Relaxed point defects in NdTlSe2 (R-3m)

Each is one defect in a periodic cell, named by the atoms that it adds and removes. Nearby atoms may have rearranged, and its site needn't be the most stable one. Unless it was free, the lattice is the bulk crystal's, which may come from another functional.

One Se vacancy (Nd16Se31Tl16), relaxed in r2SCAN:
63
Lattice="8.6169 -4.975 -7.7253 0 9.95 -7.7253 17.2339 9.95 -7.7253" pbc="T T T"
Tl 21.573 9.98 -19.319
Tl 19.429 13.693 -19.319
Se 12.926 7.463 -17.106
Se 17.234 7.457 -17.104
Se 21.542 7.463 -17.106
Se 15.075 11.196 -17.104
Se 19.393 11.196 -17.104
Se 17.234 14.924 -17.106
Nd 15.078 8.706 -15.47
Nd 19.389 8.706 -15.47
Nd 23.695 8.683 -15.462
Nd 17.234 12.439 -15.47
Nd 21.547 12.44 -15.476
Nd 19.367 16.179 -15.462
Nd 8.617 4.975 -15.432
Se 10.775 6.221 -13.82
Se 15.083 6.217 -13.843
Se 19.385 6.217 -13.843
Se 23.692 6.221 -13.82
Se 17.234 9.95 -13.845
Se 12.925 9.954 -13.843
Se 21.542 9.954 -13.843
Se 15.076 13.679 -13.843
Se 19.392 13.679 -13.843
Se 17.234 17.408 -13.82
Tl 12.895 0.03 -11.593
Tl 15.039 3.743 -11.593
Tl 12.915 7.457 -11.626
Tl 17.234 7.47 -11.599
Tl 21.553 7.457 -11.626
Tl 6.473 11.152 -11.593
Tl 10.761 11.152 -11.593
Tl 15.086 11.19 -11.599
Tl 19.382 11.19 -11.599
Tl 17.234 14.937 -11.626
Tl 6.695 3.865 -11.316
Tl 10.539 3.865 -11.316
Tl 8.617 7.195 -11.316
Se 8.617 -2.496 -9.368
Se 6.48 1.253 -9.369
Se 10.754 1.253 -9.369
Se 4.325 4.985 -9.369
Se 12.909 4.985 -9.369
Se 2.147 8.711 -9.368
Se 6.463 8.687 -9.369
Se 10.771 8.687 -9.369
Se 15.087 8.711 -9.368
Nd 12.92 2.49 -7.75
Nd 8.617 9.944 -7.75
Nd 10.773 -1.267 -7.736
Nd 8.617 2.383 -7.665
Nd 15.101 6.229 -7.736
Nd 6.373 6.271 -7.665
Nd 10.861 6.271 -7.665
Nd 4.289 9.963 -7.736
Nd 12.945 9.963 -7.736
Se 8.617 -0.009 -6.112
Se 6.493 3.748 -6.148
Se 10.741 3.748 -6.148
Se 8.617 7.428 -6.148
Se 4.301 7.467 -6.112
Se 12.933 7.467 -6.112
Tl 8.617 4.975 -3.868
